Relaxed surfaces of AgNa3Te4Ba4F4 (P-42m)

Miller indices refer to the conventional cell with roughly a = 6.5 Å, c = 10.0 Å. A slab's termination, or an adsorbate's site, needn't be the most stable one. Unless it was free, the lattice is the bulk crystal's, which may come from another functional.

A (112) slab (4 Ag, 16 Ba, 16 F, 12 Na and 16 Te atoms), relaxed in r2SCAN+rVV10 with the first 32 atoms held:
64
Lattice="9.2099 0 0 0 13.5414 0 0 0 27.6155" pbc="T T F"
F 2.302 2.073 11.276
F 6.907 2.073 11.276
Na 2.302 8.843 11.276
Na 6.907 8.843 11.276
Te 2.241 5.861 11.65
Te 6.969 5.861 11.65
Ba 2.311 13.065 12.051
Ba 6.899 13.065 12.051
Ba 0 3.062 12.182
Ba 4.605 3.051 12.194
Te 4.605 10.302 12.545
Te 0 10.218 12.635
F 0 0.507 12.964
F 4.605 0.507 12.964
Ag 0 7.277 12.964
Na 4.605 7.277 12.964
Na 2.302 5.711 14.652
Na 6.907 5.711 14.652
F 2.302 12.482 14.652
F 6.907 12.482 14.652
Te 2.364 2.729 15.025
Te 6.846 2.729 15.025
Ba 2.294 9.933 15.427
Ba 6.916 9.933 15.427
Ba 0 13.46 15.57
Ba 4.605 13.471 15.558
Te 0 7.17 15.921
Te 4.605 7.086 16.011
Na 0 4.145 16.34
Ag 4.605 4.145 16.34
F 0 10.916 16.34
F 4.605 10.916 16.34
Na 2.41 11.917 7.747
Na 6.8 11.917 7.747
F 2.295 5.037 8.001
F 6.915 5.037 8.001
Te 2.377 8.964 8.271
Te 6.833 8.964 8.271
Ba 2.305 2.63 8.81
Ba 6.905 2.63 8.81
Ba 0 6.235 8.824
Ba 4.605 6.252 8.786
Te 0 13.466 8.985
Te 4.605 13.442 9.124
F 0 3.629 9.525
F 4.605 3.649 9.538
Na 0 10.406 9.463
Ag 4.605 10.214 9.586
Na 2.378 2.591 18.082
Na 6.832 2.591 18.082
F 2.299 9.365 18.095
F 6.91 9.365 18.095
Te 2.309 13.073 18.606
Te 6.901 13.073 18.606
Ba 2.308 6.743 18.793
Ba 6.902 6.743 18.793
Ba 4.605 10.342 18.81
Ba 0 10.38 18.832
Ag 0 1.106 19.126
Te 4.605 4.113 19.242
Te 0 3.915 19.353
F 0 7.93 19.574
F 4.605 7.954 19.617
Na 4.605 1.113 20.032

A (110) slab (3 Ag, 12 Ba, 12 F, 9 Na and 12 Te atoms), relaxed in r2SCAN+rVV10:
48
Lattice="9.2099 0 0 0 9.9271 0 0 0 29.6315" pbc="T T F"
Te 4.916 1.957 8.016
F 1.324 4.444 7.984
Na 4.412 8.867 8.01
Ba 9.184 6.363 8.202
Na 8.97 0.066 9.87
Te 2.167 8.061 9.982
Ba 2.407 3.684 10.124
Te 6.7 7.975 10.054
Ag 5.04 0.486 10.314
F 8.988 4.957 10.262
Ba 6.657 3.712 10.425
F 4.506 4.953 10.539
Na 2.244 0.023 12.334
Te 9.16 1.971 12.425
F 2.217 5.039 12.523
Ba 9.14 6.352 12.528
Ba 4.478 6.474 12.532
Na 6.937 9.902 12.499
Te 4.559 1.95 12.627
F 6.795 5.091 12.627
Ag 9.182 0.178 14.816
Ba 2.23 3.676 14.816
Ba 6.831 3.677 14.816
F 9.15 4.984 14.816
F 4.5 5.069 14.816
Te 2.113 8.129 14.816
Te 6.957 8.061 14.816
Na 4.548 9.885 14.816
Te 4.559 1.95 17.005
F 6.795 5.091 17.005
F 2.217 5.039 17.108
Ba 9.14 6.352 17.103
Ba 4.478 6.474 17.099
Na 6.937 9.902 17.132
Te 9.16 1.971 17.207
Na 2.244 0.023 17.298
F 4.506 4.953 19.093
Ba 6.657 3.712 19.207
Ag 5.04 0.486 19.317
F 8.988 4.957 19.369
Ba 2.407 3.684 19.508
Te 6.7 7.975 19.577
Te 2.167 8.061 19.649
Na 8.97 0.066 19.762
Ba 9.184 6.363 21.43
Te 4.916 1.957 21.616
F 1.324 4.444 21.648
Na 4.412 8.867 21.622

A (102) slab (3 Ag, 12 Ba, 12 F, 9 Na and 12 Te atoms), relaxed in r2SCAN+rVV10 with the first 16 atoms held:
48
Lattice="6.5124 0 0 0 16.3766 0 0 0 26.7691" pbc="T T F"
Te 4.928 14.783 11.848
Ba 4.89 6.923 12.34
Ag 0 0.838 12.424
Na 3.256 0.838 12.424
F 0 9.026 12.424
F 3.256 9.026 12.424
Ba 4.89 11.13 12.508
Te 4.928 3.27 13
Te 1.585 12.124 13.874
Ba 1.622 4.324 14.321
F 0 6.437 14.398
F 3.256 6.437 14.398
Na 0 14.625 14.398
Na 3.256 14.625 14.398
Ba 1.622 8.549 14.474
Te 1.585 0.749 14.921
Te 4.998 3.76 7.861
Na 3.075 6.104 8.083
F 3.41 14.159 8.526
F 6.383 14.15 8.51
Ba 4.891 12.137 8.564
Ba 4.914 16.324 8.76
Te 4.877 8.624 8.902
Ag 6.033 6.058 8.99
Te 1.596 0.903 9.973
Na 3.273 3.491 10.278
Na 0.042 3.412 10.382
Ba 1.617 9.424 10.423
F 0.087 11.634 10.363
F 3.18 11.631 10.373
Ba 1.63 13.841 10.491
Te 1.622 5.969 10.97
Te 4.899 9.568 15.869
Ba 4.885 1.618 16.324
Ba 4.884 6.024 16.384
Ag 0.064 12.065 16.433
F 3.339 3.842 16.452
F 6.426 3.848 16.46
Na 3.279 12.039 16.515
Te 4.906 14.518 16.908
Te 1.642 6.835 17.951
Ba 1.589 15.497 18.077
F 0.12 1.325 18.305
F 3.104 1.301 18.269
Ba 1.627 3.316 18.255
Na 0.057 9.425 18.385
Na 3.141 9.466 18.508
Te 1.457 11.974 18.883

A (111) slab (3 Ag, 12 Ba, 12 F, 9 Na and 12 Te atoms), relaxed in r2SCAN+rVV10 with the first 16 atoms held:
48
Lattice="9.2099 0 0 4.605 10.9432 0 0 0 27.3802" pbc="T T F"
Ba 6.899 10.353 12.077
Ba 11.521 10.353 12.077
F 4.605 0.627 12.642
F 9.21 0.627 12.642
Na 6.907 6.099 12.642
Na 11.512 6.099 12.642
Te 4.605 7.877 13.4
Te 9.21 7.826 13.511
Te 2.241 3.377 13.918
Te 6.969 3.377 13.918
Na 4.605 5.13 14.731
Ag 9.21 5.13 14.731
F 6.907 10.601 14.731
F 11.512 10.601 14.731
Ba 4.605 0.872 15.303
Ba 9.21 0.879 15.288
Ba 2.305 1.432 8.261
Ba 6.905 1.432 8.261
Na 6.812 7.94 8.323
Na 11.608 7.94 8.323
F 4.605 2.341 8.627
F 9.21 2.365 8.614
Te 9.21 9.759 8.977
Te 4.605 9.769 9.17
Te 2.369 5.281 9.696
Te 6.841 5.281 9.696
Na 9.21 7.031 10.427
Ag 4.605 6.898 10.576
F 2.308 1.629 10.709
F 6.902 1.629 10.709
Ba 4.605 2.972 11.211
Ba 9.21 2.963 11.221
Ba 6.92 8.262 16.165
Ba 11.5 8.262 16.165
F 4.605 9.585 16.685
F 9.21 9.634 16.69
Na 2.231 4.201 16.88
Na 6.979 4.201 16.88
Te 9.21 5.996 17.566
Te 4.605 5.874 17.718
Te 2.297 1.486 18.356
Te 6.913 1.486 18.356
Ag 4.605 3.135 18.38
F 6.916 8.899 18.763
F 11.504 8.899 18.763
Ba 4.605 9.775 19.137
Ba 9.21 9.873 19.14
Na 9.21 3.378 19.185

A (201) slab (8 Ag, 32 Ba, 32 F, 24 Na and 32 Te atoms), relaxed in r2SCAN+rVV10:
128
Lattice="13.0248 0 0 0 20.895 0 0 0 28.1761" pbc="T T F"
F 12.874 4.676 8.198
F 12.875 15.225 8.238
F 3.487 4.749 8.258
F 3.318 15.22 8.259
Te 8.177 1.907 8.48
Te 11.28 11.922 8.515
Te 5.067 12.019 8.486
Te 1.68 1.407 8.555
Na 3.292 9.614 8.926
Ba 1.576 13.603 8.949
Na 9.563 9.495 9
Ba 4.766 2.942 9.132
Ba 11.576 2.917 9.13
Na 6.676 20.224 9.169
Na 9.652 20.219 9.166
Ba 8.161 13.197 9.283
Na 0.132 19.937 9.346
Na 3.187 19.9 9.303
Ba 1.626 5.361 9.708
Ag 12.459 9.786 9.809
Ag 6.154 9.874 9.815
Ba 4.811 15.824 10.003
Ba 11.472 15.89 10.026
Te 8.069 17.615 10.022
Ba 8.164 5.382 10.11
Te 5.126 7.28 10.086
Te 11.312 7.198 10.151
Te 1.57 17.575 10.454
F 0.018 3.717 11.142
F 6.45 3.773 11.123
F 9.878 3.767 11.131
F 3.217 14.149 11.131
F 0.021 14.166 11.121
F 6.587 14.189 11.116
F 9.722 14.22 11.112
F 3.294 3.746 11.153
Te 1.631 10.698 11.365
Te 5.011 0.182 11.495
Te 11.41 0.183 11.509
Te 8.181 10.747 11.606
Ba 1.657 1.895 12.11
Ba 4.874 12.361 12.123
Ba 11.421 12.361 12.116
Ba 8.163 1.931 12.155
Na 3.327 8.381 12.327
Na 0.018 8.36 12.442
Ag 6.571 18.789 12.422
Na 9.695 18.78 12.379
Na 6.549 8.385 12.525
Na 9.83 8.411 12.452
Ag 0.018 18.845 12.511
Na 3.277 18.86 12.52
Ba 1.62 14.961 13.016
Ba 11.474 4.545 13.063
Ba 4.873 4.558 13.075
Ba 8.143 14.991 13.083
Te 8.135 6.06 13.545
Te 4.978 16.586 13.49
Te 11.406 16.591 13.522
Te 1.625 6.136 13.592
F 3.326 2.672 14.088
F 6.498 2.708 14.087
F 9.839 2.701 14.088
F 13.011 2.665 14.089
F 0.026 13.116 14.084
F 3.241 13.117 14.082
F 6.538 13.153 14.092
F 9.754 13.151 14.094
Te 8.138 20.132 14.584
Te 1.623 20.208 14.631
Te 4.893 9.678 14.654
Te 11.491 9.682 14.686
Ba 4.961 0.829 15.113
Ba 11.386 0.815 15.101
Ba 1.631 11.277 15.093
Ba 8.133 11.307 15.16
Ag 6.53 7.423 15.665
Na 9.789 7.409 15.656
Na 0.036 17.883 15.651
Na 3.318 17.858 15.724
Na 6.53 17.908 15.734
Ag 0.059 7.479 15.754
Na 3.183 7.488 15.797
Na 9.84 17.887 15.849
Ba 1.651 3.442 16.021
Ba 8.169 3.478 16.066
Ba 4.908 13.907 16.06
Ba 11.387 13.908 16.053
Te 1.668 15.521 16.57
Te 4.897 5.19 16.667
Te 11.523 5.192 16.681
Te 8.143 15.57 16.811
F 3.366 1.606 17.045
F 9.807 1.627 17.023
F 6.531 1.656 17.035
F 9.729 12.119 17.045
F 12.963 1.601 17.053
F 3.21 12.048 17.064
F 0.075 12.079 17.06
F 6.533 12.102 17.055
Te 8.082 8.693 17.722
Te 4.799 19.07 18.025
Te 11.638 18.988 18.09
Ba 1.651 20.887 18.066
Te 1.556 8.654 18.154
Ba 4.96 10.378 18.15
Ba 11.324 10.444 18.173
Ag 12.666 16.395 18.361
Ag 5.947 16.482 18.367
Ba 8.138 0.013 18.468
Na 6.644 6.331 18.83
Na 9.7 6.369 18.873
Ba 1.649 13.072 18.893
Ba 11.278 2.431 19.044
Ba 5.063 2.456 19.046
Na 0.163 6.045 19.007
Na 3.14 6.049 19.01
Ba 8.088 12.665 19.227
Na 3.051 16.773 19.176
Na 9.804 16.654 19.25
Te 8.193 3.967 19.621
Te 1.664 3.466 19.696
Te 11.579 14.249 19.69
Te 4.768 14.346 19.661
F 9.999 0.624 19.918
F 6.362 11.043 19.938
F 9.83 11.048 19.917
F 6.361 0.697 19.978

A (110) slab (6 Ag, 24 Ba, 24 F, 18 Na and 24 Te atoms), relaxed in r2SCAN+rVV10 with the first 48 atoms held:
96
Lattice="9.2099 0 0 0 19.8542 0 0 0 29.7372" pbc="T T F"
Te 4.605 1.932 12.505
Te 4.605 11.859 12.505
Na 2.302 0 12.566
Na 6.907 0 12.566
Te 0 1.932 12.627
F 2.302 4.964 12.566
F 6.907 4.964 12.566
Ba 0 6.305 12.574
Ba 4.605 6.305 12.558
Na 2.302 9.927 12.566
Na 6.907 9.927 12.566
Te 0 11.859 12.627
F 2.302 14.891 12.566
F 6.907 14.891 12.566
Ba 0 16.232 12.574
Ba 4.605 16.232 12.558
Ag 0 0 14.869
Na 4.605 0 14.869
Ba 2.294 3.622 14.869
Ba 6.916 3.622 14.869
F 0 4.964 14.869
F 4.605 4.964 14.869
Te 2.241 7.995 14.869
Te 6.969 7.995 14.869
Ag 0 9.927 14.869
Na 4.605 9.927 14.869
Ba 2.294 13.549 14.869
Ba 6.916 13.549 14.869
F 0 14.891 14.869
F 4.605 14.891 14.869
Te 2.241 17.922 14.869
Te 6.969 17.922 14.869
Te 0 1.932 17.11
Te 0 11.859 17.11
Na 2.302 0 17.171
Na 6.907 0 17.171
Te 4.605 1.932 17.232
F 2.302 4.964 17.171
F 6.907 4.964 17.171
Ba 0 6.305 17.163
Ba 4.605 6.305 17.179
Na 2.302 9.927 17.171
Na 6.907 9.927 17.171
Te 4.605 11.859 17.232
F 2.302 14.891 17.171
F 6.907 14.891 17.171
Ba 0 16.232 17.163
Ba 4.605 16.232 17.179
Na 2.32 0.046 7.842
Na 6.889 0.046 7.842
Te 0 2.038 8.007
Te 4.605 1.877 8.137
Ba 0 5.726 8.093
F 2.363 5.056 8.209
F 6.847 5.056 8.209
Ba 4.605 6.08 8.218
Te 2.347 8.186 9.986
Te 6.863 8.186 9.986
Ag 4.605 19.649 10.134
Na 0 9.941 10.158
Na 0 19.693 10.15
Ba 2.333 3.373 10.295
Ba 6.877 3.373 10.295
Te 2.361 17.79 10.253
Te 6.849 17.79 10.253
F 0 4.923 10.403
F 4.605 4.943 10.394
Ba 2.316 13.766 10.395
Ba 6.893 13.766 10.395
F 0 14.631 10.371
F 4.605 14.658 10.369
Ag 4.605 9.696 10.623
Ag 4.605 19.623 19.115
Ba 2.316 3.839 19.342
Ba 6.893 3.839 19.342
F 0 14.85 19.334
F 4.605 14.87 19.343
F 0 4.704 19.367
F 4.605 4.731 19.369
Ba 2.333 13.3 19.442
Ba 6.877 13.3 19.442
Te 2.361 7.863 19.484
Te 6.849 7.863 19.484
Na 0 0.014 19.579
Ag 4.605 9.722 19.603
Na 0 9.766 19.587
Te 2.347 18.114 19.751
Te 6.863 18.114 19.751
F 2.363 14.983 21.528
F 6.847 14.983 21.528
Ba 4.605 16.007 21.519
Te 4.605 11.804 21.6
Ba 0 15.653 21.644
Te 0 11.965 21.73
Na 2.32 9.973 21.895
Na 6.889 9.973 21.895

A (100) slab (4 Ag, 16 Ba, 16 F, 12 Na and 16 Te atoms), relaxed in r2SCAN+rVV10:
64
Lattice="9.9271 0 0 0 13.0248 0 0 0 28.8248" pbc="T T F"
Na 9.899 0.488 7.844
Na 9.749 9.196 7.82
F 5.04 0.056 8.262
F 4.919 9.647 8.269
Te 7.573 4.962 9.272
Te 8.292 11.467 9.29
Te 2.019 1.664 9.513
Te 1.875 7.902 9.458
Ba 3.722 11.416 9.517
Ba 6.278 1.523 9.688
Ba 6.224 8.231 9.694
Ba 3.507 4.856 9.812
Ag 9.527 6.637 10.558
Na 9.795 3.409 10.783
Ag 0.148 0.04 11.098
Na 0.11 9.778 11.082
F 4.918 3.214 11.241
F 4.866 6.549 11.237
F 4.955 9.801 11.297
F 5.006 12.978 11.291
Te 8.094 1.572 12.676
Te 1.863 4.875 12.731
Te 8.036 8.122 12.68
Ba 3.55 1.589 12.832
Ba 6.339 4.893 12.758
Ba 3.529 8.152 12.843
Te 1.935 11.427 12.781
Ba 6.347 11.387 12.871
Na 0 3.239 14.375
F 4.985 3.241 14.378
F 4.947 6.51 14.375
Na 9.913 6.5 14.357
F 4.942 9.754 14.447
Na 0 9.751 14.45
Na 0.014 13.012 14.468
F 4.981 13.022 14.45
Ba 6.399 1.64 15.981
Ba 3.58 4.875 15.953
Te 7.992 4.914 16.044
Ba 6.377 8.102 15.993
Te 1.891 1.609 16.145
Te 1.833 8.084 16.149
Ba 3.588 11.405 16.067
Te 8.064 11.387 16.094
F 4.972 3.289 17.527
F 4.922 6.465 17.534
F 5.061 0.036 17.588
F 5.009 9.727 17.584
Na 9.817 3.266 17.743
Ag 9.78 6.552 17.727
Na 0.132 9.921 18.042
Ag 0.4 0.124 18.267
Ba 6.42 11.369 19.013
Ba 3.703 1.719 19.131
Ba 3.649 8.036 19.137
Ba 6.205 4.903 19.307
Te 7.908 8.177 19.312
Te 8.052 1.39 19.367
Te 1.635 4.955 19.534
Te 2.354 11.475 19.553
F 5.009 3.134 20.556
F 4.887 6.568 20.563
Na 0.179 2.684 21.005
Na 0.028 7 20.981
